Relaxed structures from a DFT study of H on Se's site in free-standing monolayer 1T-PtSe2

They can include metastable forms and reference structures, such as a clean host or a free molecule. Learned potentials proposed many of the starting structures, and made any amorphous part.

A slab (HPt25Se49, charge +1), relaxed in HSE06:
75
Lattice="18.4601 0 0 -9.23 15.9869 0 0 0 19" pbc="T T F"
Se 16.605 1.048 8.152
Se 1.829 1.074 8.168
Se 5.524 1.069 8.227
Se 9.224 1.064 8.239
Se 12.919 1.059 8.215
Se 14.79 4.249 8.203
Se 0.009 4.277 8.153
Se 7.371 4.255 8.244
Se 11.081 4.254 8.244
Se -1.843 7.464 8.216
Se 1.849 7.468 8.207
Se 5.537 7.453 8.232
Se 9.235 7.456 8.243
Se 12.932 7.459 8.244
Se -3.695 10.661 8.239
Se -0.002 10.661 8.238
Se 3.689 10.658 8.229
Se 7.388 10.66 8.232
Se 11.075 10.671 8.243
Se 5.531 13.846 8.207
Se -5.549 13.864 8.226
Se -1.853 13.858 8.243
Se 1.84 13.853 8.237
Se 3.658 4.247 8.253
Se 9.225 13.891 8.253
Pt 3.667 0.013 9.513
Pt 7.371 0.005 9.538
Pt 11.076 0.001 9.533
Pt 18.433 0.019 9.454
Pt -1.758 3.145 9.497
Pt 1.815 3.21 9.455
Pt 5.508 3.201 9.534
Pt 9.229 3.193 9.546
Pt 12.954 3.188 9.523
Pt -3.669 6.369 9.523
Pt 0.002 6.39 9.496
Pt 3.687 6.384 9.518
Pt 7.384 6.39 9.541
Pt 11.087 6.387 9.545
Pt -5.536 9.593 9.545
Pt -1.849 9.589 9.533
Pt 1.844 9.59 9.53
Pt 5.536 9.591 9.533
Pt 9.233 9.592 9.541
Pt -3.704 12.796 9.537
Pt -0.006 12.792 9.541
Pt 3.691 12.79 9.53
Pt 7.389 12.797 9.518
Pt 11.056 12.812 9.534
Pt 5.542 15.985 9.496
H -0.574 2.458 10.388
Se 3.608 2.135 10.823
Se 7.355 2.142 10.832
Se 11.092 2.137 10.83
Se 14.829 2.122 10.803
Se -1.809 5.278 10.804
Se 1.816 5.287 10.804
Se 5.53 5.331 10.848
Se 9.232 5.329 10.845
Se 12.945 5.314 10.83
Se -3.69 8.508 10.83
Se -0.001 8.508 10.825
Se 3.693 8.507 10.818
Se 7.387 8.523 10.839
Se 11.076 8.522 10.845
Se -5.563 11.741 10.831
Se -1.859 11.724 10.839
Se 1.848 11.721 10.837
Se 5.554 11.731 10.818
Se 9.223 11.728 10.847
Se -3.721 14.936 10.832
Se -0.008 14.93 10.839
Se 3.706 14.929 10.824
Se -7.431 14.99 10.822
Se 7.405 14.966 10.804

A slab (HPt25Se49, net moment 1 μB), relaxed in HSE06:
75
Lattice="18.4601 0 0 -9.23 15.9869 0 0 0 19" pbc="T T F"
Se 3.797 4.332 8.133
Se 1.805 1.084 8.241
Se 5.526 1.072 8.218
Se 9.228 1.074 8.233
Se 12.921 1.072 8.231
Se 16.604 1.068 8.218
Se -0.016 4.251 8.203
Se 7.41 4.269 8.226
Se 11.093 4.266 8.247
Se -1.855 7.459 8.224
Se 1.843 7.463 8.207
Se 5.557 7.474 8.217
Se 9.249 7.463 8.24
Se -3.698 10.661 8.238
Se -0.009 10.662 8.226
Se 3.694 10.66 8.225
Se 7.387 10.654 8.231
Se 11.087 10.655 8.244
Se 9.222 13.812 8.18
Se -5.548 13.862 8.228
Se -1.856 13.862 8.229
Se 1.838 13.862 8.228
Se 5.532 13.857 8.224
Se 14.793 4.25 8.269
Se 12.934 7.453 8.251
Pt 3.672 0.015 9.519
Pt 7.372 0.009 9.526
Pt 11.073 0.003 9.534
Pt 18.433 0.031 9.549
Pt 1.84 3.215 9.465
Pt 5.533 3.214 9.503
Pt 9.237 3.198 9.545
Pt 12.941 3.199 9.544
Pt 16.611 3.191 9.483
Pt -3.68 6.377 9.545
Pt 0.005 6.388 9.506
Pt 3.7 6.399 9.499
Pt 7.392 6.4 9.529
Pt -1.847 9.591 9.531
Pt 1.844 9.592 9.518
Pt 5.538 9.596 9.532
Pt 9.234 9.598 9.54
Pt -7.395 12.805 9.53
Pt -3.701 12.798 9.533
Pt -0.007 12.793 9.529
Pt 3.687 12.79 9.527
Pt 7.38 12.793 9.524
Pt 5.537 15.983 9.526
Pt 11.085 6.396 9.553
Pt -5.532 9.593 9.551
H -0.028 1.3 10.491
Se 7.37 2.142 10.826
Se 11.094 2.135 10.838
Se 14.816 2.119 10.842
Se 3.653 2.167 10.786
Se -1.799 5.285 10.831
Se 1.847 5.307 10.787
Se 5.535 5.338 10.815
Se 9.231 5.334 10.845
Se -3.68 8.508 10.839
Se 0.005 8.519 10.821
Se 3.682 8.52 10.823
Se 7.382 8.53 10.835
Se -5.543 11.732 10.839
Se -1.85 11.725 10.832
Se 1.84 11.721 10.826
Se 5.53 11.729 10.835
Se 9.222 11.736 10.829
Se -7.41 14.944 10.819
Se -3.706 14.935 10.826
Se -0.008 14.928 10.83
Se 3.689 14.919 10.833
Se 7.375 14.919 10.832
Se 12.931 5.325 10.867
Se 11.077 8.529 10.851

A slab (HPt25Se49, charge -1), relaxed in HSE06:
75
Lattice="18.4601 0 0 -9.23 15.9869 0 0 0 19" pbc="T T F"
Se 9.232 13.725 8.133
Se 1.798 1.081 8.249
Se 5.517 1.079 8.235
Se 9.231 1.082 8.242
Se 12.947 1.079 8.235
Se 16.666 1.081 8.25
Se 0.003 4.276 8.181
Se 3.76 4.312 8.172
Se 14.698 4.315 8.169
Se -1.858 7.478 8.19
Se 1.861 7.478 8.189
Se 5.557 7.458 8.228
Se 12.906 7.458 8.229
Se 7.385 10.633 8.226
Se 11.079 10.632 8.226
Se -3.705 10.663 8.216
Se 0.001 10.675 8.199
Se 3.708 10.663 8.214
Se -5.547 13.857 8.218
Se -1.851 13.873 8.213
Se 1.854 13.873 8.212
Se 5.551 13.857 8.217
Se 7.398 4.256 8.259
Se 11.064 4.256 8.259
Se 9.231 7.441 8.251
Pt 3.664 0.007 9.523
Pt 7.374 0.01 9.527
Pt 11.09 0.01 9.527
Pt 14.799 0.007 9.523
Pt -1.803 3.24 9.452
Pt 1.808 3.241 9.452
Pt 5.503 3.203 9.539
Pt 12.959 3.203 9.539
Pt -3.685 6.4 9.511
Pt 0.002 6.412 9.474
Pt 3.687 6.399 9.51
Pt -5.535 9.589 9.533
Pt -1.845 9.604 9.502
Pt 1.848 9.604 9.501
Pt 5.538 9.589 9.532
Pt 9.231 9.581 9.536
Pt -3.696 12.799 9.516
Pt 0.002 12.803 9.507
Pt 3.699 12.799 9.515
Pt 7.386 12.772 9.514
Pt 11.077 12.772 9.515
Pt 9.232 15.959 9.547
Pt 9.231 3.192 9.572
Pt 7.381 6.387 9.554
Pt 11.081 6.387 9.554
H 0.003 1.207 10.483
Se 3.613 2.146 10.813
Se 14.851 2.146 10.812
Se -1.815 5.324 10.776
Se 1.818 5.324 10.777
Se 5.513 5.333 10.84
Se 12.95 5.333 10.84
Se -3.668 8.526 10.823
Se 0.002 8.541 10.797
Se 3.671 8.526 10.821
Se 7.378 8.527 10.844
Se 11.085 8.527 10.845
Se -5.524 11.728 10.834
Se -1.841 11.733 10.809
Se 1.844 11.733 10.809
Se 5.527 11.728 10.832
Se 9.232 11.719 10.818
Se -7.39 14.895 10.817
Se -3.703 14.926 10.82
Se 0.002 14.929 10.818
Se 3.706 14.926 10.82
Se 7.394 14.895 10.817
Se 7.36 2.127 10.851
Se 11.103 2.127 10.851
Se 9.231 5.328 10.867

A slab (HPt25Se49, charge -2, net moment 1 μB), relaxed in HSE06:
75
Lattice="18.4601 0 0 -9.23 15.9869 0 0 0 19" pbc="T T F"
Se 4.113 4.507 8.023
Se 14.623 4.338 8.242
Se 5.524 1.074 8.313
Se 9.23 1.084 8.335
Se 12.925 1.071 8.339
Se -0.008 4.213 8.346
Se 7.425 4.271 8.328
Se -1.865 7.456 8.309
Se 1.854 7.454 8.295
Se 5.568 7.487 8.323
Se 9.242 7.468 8.35
Se 12.903 7.473 8.346
Se -3.712 10.652 8.332
Se -0.008 10.653 8.302
Se 3.709 10.651 8.333
Se 9.22 13.741 8.277
Se -5.555 13.845 8.334
Se 5.542 13.845 8.345
Se -1.859 13.855 8.307
Se 1.844 13.855 8.311
Se 1.788 1.079 8.388
Se 16.633 1.062 8.377
Se 11.06 4.269 8.351
Se 7.383 10.644 8.357
Se 11.078 10.643 8.357
Pt 3.675 0.015 9.622
Pt 7.372 0.003 9.613
Pt 1.788 3.173 9.631
Pt 5.555 3.219 9.581
Pt 12.916 3.2 9.636
Pt 16.591 3.202 9.588
Pt 0.005 6.376 9.59
Pt 3.717 6.403 9.575
Pt 7.389 6.397 9.634
Pt 14.761 6.391 9.622
Pt -1.848 9.586 9.614
Pt 1.842 9.583 9.605
Pt -3.698 12.792 9.626
Pt -0.006 12.787 9.607
Pt 3.685 12.786 9.63
Pt 11.072 12.784 9.647
Pt 1.843 15.985 9.627
Pt 5.537 15.983 9.644
Pt 9.234 3.194 9.663
Pt 11.075 6.395 9.657
Pt -5.537 9.592 9.66
Pt 5.537 9.593 9.659
Pt 9.23 9.591 9.661
Pt 7.374 12.777 9.653
Pt 9.214 15.964 9.675
H 0.007 1.237 10.59
Se 3.664 2.186 10.848
Se 1.867 5.29 10.834
Se 7.366 2.11 10.948
Se 14.786 2.139 10.921
Se -1.834 5.301 10.884
Se 5.53 5.328 10.894
Se 12.927 5.324 10.946
Se -3.669 8.518 10.943
Se 0.002 8.523 10.903
Se 3.659 8.52 10.941
Se -1.842 11.722 10.917
Se 1.83 11.718 10.914
Se -7.384 14.919 10.933
Se -3.69 14.925 10.919
Se -0.009 14.914 10.913
Se 3.673 14.911 10.937
Se 11.1 2.101 10.969
Se 9.225 5.325 10.955
Se 7.375 8.522 10.954
Se 11.08 8.526 10.967
Se -5.523 11.734 10.958
Se 5.51 11.747 10.977
Se 9.225 11.727 10.954
Se 7.364 14.904 10.954

A slab (HPt25Se49, charge +1), relaxed in rev-vdW-DF2:
75
Lattice="18.5935 0 0 -9.2967 16.1024 0 0 0 19" pbc="T T F"
Se 1.878 1.077 8.12
Se 16.715 1.077 8.119
Se 0 4.278 8.142
Se 5.584 1.076 8.182
Se 9.296 1.076 8.207
Se 13.008 1.075 8.18
Se 3.689 4.277 8.233
Se 7.431 4.301 8.218
Se 11.161 4.302 8.215
Se 14.904 4.278 8.229
Se -1.855 7.503 8.203
Se 1.855 7.503 8.204
Se 5.566 7.512 8.232
Se 9.296 7.524 8.234
Se 13.026 7.512 8.23
Se -3.718 10.732 8.22
Se 0 10.729 8.22
Se 3.718 10.731 8.22
Se 7.434 10.746 8.232
Se 11.159 10.746 8.232
Se -5.575 13.957 8.191
Se -1.858 13.953 8.213
Se 1.857 13.953 8.212
Se 5.574 13.956 8.189
Se 9.296 13.995 8.194
Pt 3.714 0.009 9.492
Pt 7.434 0.003 9.528
Pt 11.159 0.003 9.527
Pt 14.878 0.008 9.49
Pt -0.001 0.127 9.491
Pt -1.838 3.183 9.451
Pt 1.837 3.183 9.454
Pt 5.557 3.223 9.521
Pt 9.297 3.221 9.539
Pt 13.036 3.223 9.517
Pt -0.001 6.415 9.512
Pt 3.702 6.409 9.539
Pt 14.891 6.409 9.536
Pt -1.859 9.65 9.539
Pt 1.858 9.65 9.539
Pt -7.45 12.924 9.528
Pt -3.722 12.884 9.533
Pt 0 12.878 9.54
Pt 3.722 12.884 9.533
Pt 7.449 12.924 9.528
Pt 7.432 6.444 9.553
Pt 11.161 6.444 9.552
Pt -5.575 9.666 9.555
Pt 5.574 9.666 9.556
Pt 9.296 9.678 9.559
H 0.002 1.543 10.369
Se 3.659 2.139 10.831
Se 14.933 2.139 10.828
Se 7.418 2.157 10.842
Se 11.177 2.158 10.84
Se -1.815 5.289 10.848
Se 1.813 5.29 10.85
Se -3.736 15.041 10.845
Se 3.735 15.041 10.845
Se -7.465 15.101 10.828
Se 7.463 15.101 10.827
Se 5.569 5.357 10.878
Se 9.297 5.371 10.871
Se 13.023 5.357 10.875
Se -3.712 8.558 10.858
Se -0.001 8.557 10.856
Se 3.711 8.559 10.86
Se 7.438 8.592 10.881
Se 11.155 8.592 10.88
Se -5.594 11.829 10.856
Se -1.865 11.801 10.862
Se 1.864 11.802 10.862
Se 5.593 11.829 10.857
Se 9.296 11.844 10.864
Se 0 15.036 10.857

A slab (HPt25Se49, net moment 1 μB), relaxed in rev-vdW-DF2:
75
Lattice="18.5935 0 0 -9.2967 16.1024 0 0 0 19" pbc="T T F"
Se 1.856 1.076 8.15
Se 14.833 4.318 8.138
Se 5.581 1.074 8.174
Se 9.3 1.078 8.192
Se 13.019 1.076 8.182
Se 16.753 1.084 8.174
Se 0 4.271 8.176
Se 3.745 4.3 8.175
Se 7.436 4.298 8.199
Se 11.147 4.296 8.2
Se -1.86 7.51 8.183
Se 1.858 7.502 8.184
Se 5.579 7.519 8.207
Se 9.293 7.517 8.211
Se 13.01 7.521 8.201
Se -3.721 10.729 8.193
Se 0.004 10.73 8.189
Se 3.725 10.731 8.197
Se 7.434 10.731 8.207
Se 11.152 10.734 8.2
Se 9.304 13.928 8.175
Se -5.577 13.952 8.174
Se -1.855 13.952 8.186
Se 1.866 13.954 8.188
Se 5.588 13.962 8.183
Pt 0.016 0.016 9.447
Pt 1.854 3.199 9.448
Pt 3.715 0.002 9.486
Pt 7.437 -0.001 9.508
Pt 11.162 0.001 9.512
Pt 14.887 0.011 9.499
Pt -1.82 3.197 9.526
Pt 5.562 3.218 9.509
Pt 9.295 3.218 9.528
Pt 13.025 3.22 9.508
Pt -3.714 6.431 9.509
Pt -0.004 6.425 9.501
Pt 3.709 6.414 9.512
Pt 7.433 6.439 9.534
Pt 11.157 6.441 9.53
Pt -5.577 9.664 9.529
Pt -1.857 9.656 9.513
Pt 1.861 9.652 9.513
Pt 5.575 9.663 9.538
Pt 9.296 9.666 9.534
Pt -7.444 12.897 9.509
Pt -3.718 12.882 9.509
Pt 0.004 12.879 9.512
Pt 3.727 12.885 9.513
Pt 7.455 12.903 9.512
H -0.689 2.546 10.457
Se 3.67 2.136 10.819
Se 7.418 2.143 10.838
Se 11.164 2.143 10.843
Se 14.893 2.152 10.826
Se -1.855 5.347 10.826
Se 1.832 5.31 10.823
Se 13.025 5.361 10.837
Se -3.712 8.582 10.844
Se 0 8.574 10.833
Se 3.711 8.566 10.841
Se -5.585 11.828 10.839
Se -1.859 11.808 10.836
Se 1.866 11.804 10.835
Se 5.593 11.826 10.841
Se -3.724 15.032 10.828
Se 0.001 15.029 10.835
Se 3.731 15.036 10.832
Se -7.454 15.077 10.817
Se 7.474 15.082 10.822
Se 5.569 5.356 10.853
Se 9.295 5.365 10.856
Se 7.438 8.587 10.862
Se 11.158 8.59 10.856
Se 9.301 11.822 10.854

A slab (HPt25Se49, charge -1, net moment 2 μB), relaxed in rev-vdW-DF2:
75
Lattice="18.5935 0 0 -9.2967 16.1024 0 0 0 19" pbc="T T F"
Se 3.851 4.368 8.119
Se 14.743 4.368 8.119
Se 1.836 1.079 8.229
Se 5.573 1.078 8.204
Se 9.297 1.086 8.212
Se 13.021 1.078 8.203
Se 16.758 1.079 8.229
Se 0 4.252 8.207
Se 7.452 4.305 8.214
Se 11.142 4.305 8.214
Se -1.865 7.506 8.195
Se 1.865 7.507 8.195
Se 5.592 7.527 8.217
Se 9.297 7.523 8.229
Se 13.001 7.527 8.217
Se -3.729 10.732 8.214
Se 0 10.731 8.197
Se 3.729 10.731 8.214
Se 7.436 10.732 8.23
Se 11.157 10.732 8.23
Se 9.296 13.901 8.173
Se -5.584 13.952 8.214
Se -1.862 13.956 8.2
Se 1.862 13.956 8.2
Se 5.583 13.952 8.214
Pt 3.712 0.005 9.529
Pt 7.434 0.002 9.527
Pt 11.159 0.002 9.527
Pt 14.881 0.005 9.529
Pt 1.863 3.213 9.485
Pt 5.576 3.228 9.522
Pt 13.017 3.228 9.522
Pt 16.73 3.213 9.485
Pt 0 6.422 9.507
Pt 3.721 6.431 9.521
Pt 7.438 6.445 9.548
Pt 11.155 6.445 9.548
Pt 14.873 6.431 9.521
Pt -1.858 9.654 9.523
Pt 1.858 9.654 9.524
Pt -7.439 12.89 9.546
Pt -3.719 12.883 9.533
Pt 0 12.88 9.523
Pt 3.719 12.883 9.533
Pt 7.439 12.89 9.546
Pt 0 0.027 9.569
Pt 9.297 3.221 9.551
Pt -5.577 9.665 9.556
Pt 5.576 9.665 9.556
Pt 9.297 9.667 9.557
H 0.002 1.332 10.493
Se 3.687 2.165 10.827
Se 14.906 2.164 10.827
Se -1.848 5.325 10.816
Se 1.848 5.324 10.816
Se 0 8.577 10.842
Se 0 15.029 10.847
Se 7.419 2.139 10.867
Se 11.175 2.139 10.867
Se 5.573 5.365 10.86
Se 9.297 5.366 10.875
Se 13.02 5.365 10.86
Se -3.701 8.574 10.863
Se 3.7 8.574 10.863
Se 7.434 8.591 10.881
Se 11.159 8.591 10.881
Se -5.569 11.823 10.879
Se -1.855 11.804 10.85
Se 1.854 11.804 10.85
Se 5.569 11.823 10.879
Se 9.296 11.822 10.872
Se -7.438 15.041 10.862
Se -3.716 15.031 10.855
Se 3.715 15.031 10.855
Se 7.437 15.041 10.862

A slab (HPt25Se49, charge -2, net moment 1 μB), relaxed in rev-vdW-DF2:
75
Lattice="18.5935 0 0 -9.2967 16.1024 0 0 0 19" pbc="T T F"
Se 3.925 4.423 8.079
Se 14.701 4.403 8.115
Se 5.566 1.083 8.229
Se 9.298 1.093 8.244
Se 13.028 1.084 8.239
Se -0.002 4.259 8.236
Se 7.464 4.303 8.247
Se -1.87 7.515 8.219
Se 1.868 7.516 8.214
Se 5.597 7.526 8.239
Se 13.001 7.523 8.248
Se -3.735 10.733 8.244
Se -0.001 10.737 8.217
Se 3.735 10.734 8.243
Se 9.296 13.837 8.176
Se -5.59 13.947 8.241
Se 5.589 13.948 8.245
Se -1.865 13.96 8.22
Se 1.864 13.961 8.221
Se 1.819 1.087 8.261
Se 16.769 1.086 8.265
Se 11.137 4.302 8.255
Se 9.3 7.516 8.264
Se 7.44 10.726 8.26
Se 11.156 10.725 8.261
Pt -1.842 3.225 9.52
Pt 1.839 3.225 9.513
Pt 5.568 3.231 9.544
Pt 0.001 6.431 9.526
Pt 3.721 6.44 9.54
Pt -1.859 9.66 9.548
Pt 1.858 9.66 9.545
Pt -0.001 12.886 9.544
Pt -0.001 0.006 9.589
Pt 3.703 0.009 9.551
Pt 7.43 0.007 9.55
Pt 11.162 0.006 9.554
Pt 14.89 0.007 9.56
Pt 9.298 3.218 9.595
Pt 13.029 3.228 9.559
Pt -3.717 6.438 9.553
Pt 7.437 6.441 9.578
Pt 11.159 6.441 9.585
Pt -5.577 9.665 9.588
Pt 5.579 9.666 9.585
Pt 9.297 9.661 9.588
Pt -3.721 12.887 9.559
Pt 3.72 12.886 9.56
Pt 7.436 12.875 9.577
Pt 11.157 12.876 9.576
H 0.001 1.307 10.489
Se 3.669 2.177 10.835
Se -1.844 5.331 10.833
Se 1.854 5.33 10.821
Se 7.409 2.131 10.906
Se 11.184 2.129 10.913
Se 14.927 2.169 10.853
Se 5.564 5.365 10.877
Se 9.296 5.364 10.912
Se 13.03 5.364 10.89
Se -3.691 8.578 10.899
Se 0.001 8.588 10.866
Se 3.691 8.577 10.894
Se 7.429 8.588 10.909
Se 11.164 8.589 10.913
Se -5.562 11.831 10.919
Se -1.853 11.812 10.874
Se 1.851 11.81 10.873
Se 5.561 11.832 10.921
Se 9.297 11.815 10.904
Se -7.441 15.035 10.88
Se -3.719 15.035 10.877
Se -0.002 15.032 10.87
Se 3.717 15.032 10.883
Se 7.442 15.032 10.886
